Relaxed point defects in LaAl3O6 (C2/c)

Each is one defect in a periodic cell, named by the atoms that it adds and removes. Nearby atoms may have rearranged, and its site needn't be the most stable one. Unless it was free, the lattice is the bulk crystal's, which may come from another functional.

V in place of one Al atom (Al23La8O48V, charge -2, atomic moments summing to 3.1 μB), relaxed in HSE06:
80
Lattice="-10.7848 0 0.0197 -3.0137 8.8877 5.4524 3.0137 8.8877 -5.4524" pbc="T T T"
Al -0.679 8.37 -4.468
O -7.065 8.218 -4.42
Al -8.494 7.282 -4.105
La -8.521 10.7 -4.057
O 0.873 8.175 -3.671
Al -5.489 8.358 -3.633
O -1.818 8.304 -3.081
O -4.683 7.018 -2.807
O 0.419 11.396 -2.792
O -8.107 6.383 -2.703
O -7.299 12.335 -2.659
O -0.562 5.105 -2.61
O -3.034 10.747 -2.565
O -5.949 9.413 -2.26
O -0.405 14.008 -2.275
Al -7.449 4.988 -1.886
O -3.18 14.195 -1.813
O -3.057 5.114 -1.67
Al -2.258 9.409 -1.735
O -8.675 9.534 -1.732
Al -7.615 13.764 -1.65
La -4.985 11.676 -1.544
Al -4.608 15.071 -1.353
Al -4.449 6.144 -1.324
La -9.902 7.114 -1.338
Al -10.041 10.542 -1.321
La -4.373 2.942 -1.129
O -5.848 5.102 -1.134
Al -1.638 14.015 -0.989
O -6.004 14.077 -0.972
Al -1.382 4.639 -0.927
Al -7.132 9.346 -0.911
O -0.694 9.649 -0.93
O -0.046 3.356 -0.555
O -8.49 5.183 -0.478
O -3.326 0.613 -0.344
O -3.344 9.305 -0.342
O -8.693 13.947 -0.231
O -1.013 15.455 -0.205
O -6.281 1.977 -0.099
O -0.866 6.118 -0.115
O -6.49 10.674 0.004
O -4.371 6.828 0.244
O -9.639 11.322 0.161
O -4.29 15.842 0.154
O -7.576 8.166 0.34
O -1.954 12.872 0.304
O -7.522 17.252 0.298
O -2.323 3.744 0.406
V -9.306 3.852 0.841
O -4.76 12.546 0.854
O -10.204 8.065 0.964
Al -3.708 8.256 1.016
Al -9.028 12.726 1.003
O -4.842 3.804 1.173
La -6.388 5.991 1.225
Al -0.754 7.007 1.344
Al -6.208 2.762 1.435
Al -6.096 11.554 1.416
La -11.424 10.469 1.464
La -5.899 14.855 1.498
Al -3.158 12.796 1.585
O -7.515 3.847 1.797
O -2.106 8.035 1.794
Al -8.679 8.342 1.785
O -7.468 12.568 1.831
Al -3.25 3.942 1.9
O -2.648 11.288 2.312
O -10.229 12.663 2.321
O -4.844 8.311 2.386
O -7.956 7.056 2.669
O -11.234 6.208 2.855
O -9.227 9.526 2.987
O -5.731 10.873 2.953
Al -5.181 9.396 3.721
O -11.747 9.999 3.88
Al -2.502 10.859 3.977
La -12.898 7.327 4.185
Al -10.154 9.596 4.535
O -3.612 9.604 4.506

V in place of one Al atom (Al23La8O48V, charge -3, atomic moments summing to 2.4 μB), loosely relaxed in HSE06:
80
Lattice="-10.7848 0 0.0197 -3.0137 8.8877 5.4524 3.0137 8.8877 -5.4524" pbc="T T T"
Al -0.664 8.418 -4.48
O -7.118 8.054 -4.328
Al 2.21 7.13 -4.13
La -8.473 10.779 -4.06
O 0.847 8.105 -3.651
Al -5.53 8.304 -3.629
O -1.833 8.369 -3.105
O 0.371 11.332 -2.851
O -8.369 6.09 -2.758
O -4.7 6.998 -2.792
O -0.666 5.122 -2.606
O -3.018 10.823 -2.488
O -7.4 12.277 -2.453
O -5.959 9.431 -2.301
O -0.48 13.935 -2.296
Al -7.623 4.762 -1.827
O -3.278 14.113 -1.821
Al -2.252 9.439 -1.725
O -8.662 9.511 -1.74
O -3.124 5.12 -1.627
La -5.043 11.762 -1.575
Al -7.664 13.782 -1.592
Al -10.019 10.546 -1.361
Al -4.551 6.103 -1.316
La -9.928 7.205 -1.33
Al -4.644 15.093 -1.344
La -4.453 2.87 -1.203
O -5.954 5.057 -1.153
Al -1.691 14.009 -1.017
Al -1.432 4.688 -0.897
Al -7.112 9.382 -0.913
O -0.664 9.639 -0.947
O -6.035 14.105 -0.936
O -0.034 3.487 -0.493
O -3.199 0.662 -0.318
O -8.456 5.575 -0.268
O -3.308 9.291 -0.326
O -1.098 15.498 -0.293
O -8.731 14.012 -0.187
O -0.885 6.186 -0.125
O -6.15 1.742 -0.004
O -6.399 10.665 0.011
O -9.598 11.337 0.1
O -4.326 15.917 0.128
O -4.5 6.873 0.224
V -9.056 3.838 0.326
O -1.951 12.91 0.328
O -7.596 17.198 0.287
O -2.325 3.765 0.418
O -7.538 8.257 0.384
O -4.707 12.556 0.837
O -10.208 8.136 1.04
Al -3.72 8.244 1.016
Al -8.997 12.726 0.98
O -4.886 3.785 1.113
La -6.469 5.977 1.184
Al -6.186 2.681 1.427
Al -11.524 7.025 1.386
La -11.423 10.518 1.418
Al -6.027 11.563 1.416
O -7.606 3.681 1.621
Al -3.135 12.811 1.631
La -5.872 14.872 1.551
O -2.143 7.968 1.775
Al -8.642 8.383 1.801
O -7.419 12.566 1.783
Al -3.3 3.898 1.872
O -10.161 12.572 2.285
O -4.764 8.4 2.441
O -2.564 11.351 2.399
O -7.99 7.036 2.658
O -11.239 6.212 2.873
O -9.033 9.571 3.048
O -5.663 10.949 2.982
O -11.676 9.712 3.707
Al -5.027 9.509 3.766
Al -12.972 10.971 4.098
La -12.892 7.421 4.198
Al -10.112 9.51 4.513
O -3.457 9.742 4.556

V in place of one Al atom (Al23La8O48V, charge -4, atomic moments summing to 3.1 μB), loosely relaxed in HSE06:
80
Lattice="-10.7848 0 0.0197 -3.0137 8.8877 5.4524 3.0137 8.8877 -5.4524" pbc="T T T"
Al -0.65 8.42 -4.448
O -7.127 8.042 -4.293
La 2.302 10.813 -4.169
Al 2.211 7.104 -4.101
O 0.839 8.06 -3.61
Al -5.534 8.314 -3.62
O -1.834 8.387 -3.092
O 0.363 11.321 -2.868
O -4.698 6.982 -2.814
O -0.706 5.109 -2.653
O -8.363 6.04 -2.746
O -2.996 10.833 -2.458
O -7.367 12.309 -2.496
O -0.452 13.915 -2.258
O -5.933 9.399 -2.249
Al -7.669 4.668 -1.794
O -8.655 9.522 -1.766
O -3.25 14.175 -1.797
Al -2.243 9.439 -1.704
O -3.129 5.121 -1.61
La -5.055 11.755 -1.603
Al -7.631 13.807 -1.618
Al 0.774 10.547 -1.401
Al -4.581 6.085 -1.332
La -9.81 7.181 -1.252
Al -4.631 15.121 -1.334
La -4.48 2.886 -1.204
O -5.953 4.997 -1.178
Al -1.677 14.025 -1.004
Al -1.413 4.687 -0.908
Al -7.127 9.389 -0.909
O -0.665 9.685 -0.922
O -6.01 14.109 -0.941
O -0.107 3.428 -0.581
O -3.166 0.661 -0.29
O -3.31 9.251 -0.329
O -1.082 15.504 -0.278
O -8.422 5.58 -0.23
O -8.699 14.033 -0.213
O -0.85 6.193 -0.146
O -6.129 1.735 0.038
O -6.424 10.667 0.019
O -9.55 11.361 0.056
O -4.33 15.937 0.145
O -4.562 6.874 0.196
O -1.942 12.91 0.327
O -7.633 17.233 0.279
V -9.023 3.679 0.351
O -7.624 8.286 0.381
O -2.292 3.816 0.459
O -4.705 12.532 0.809
Al -8.963 12.75 0.948
Al -3.763 8.22 1.008
O -4.849 3.782 1.112
O -10.253 8.179 1.08
La -6.535 5.964 1.167
Al -0.77 7.029 1.356
La -11.387 10.586 1.425
Al -6.022 11.558 1.417
Al -6.159 2.701 1.459
Al -3.14 12.788 1.615
La -5.843 14.855 1.576
O -7.509 3.766 1.705
O -2.222 7.868 1.783
Al -8.683 8.423 1.836
O -7.394 12.59 1.766
Al -3.286 3.911 1.89
O -10.142 12.583 2.225
O -2.601 11.295 2.335
O -4.837 8.419 2.399
O -8.006 7.095 2.694
O -11.216 6.227 2.857
O -5.681 10.949 2.99
O -9.055 9.649 3.058
O -11.705 9.638 3.641
Al -5.035 9.498 3.753
Al -12.981 10.96 4.046
La -12.86 7.429 4.225
Al -10.169 9.584 4.53
O -3.452 9.694 4.514
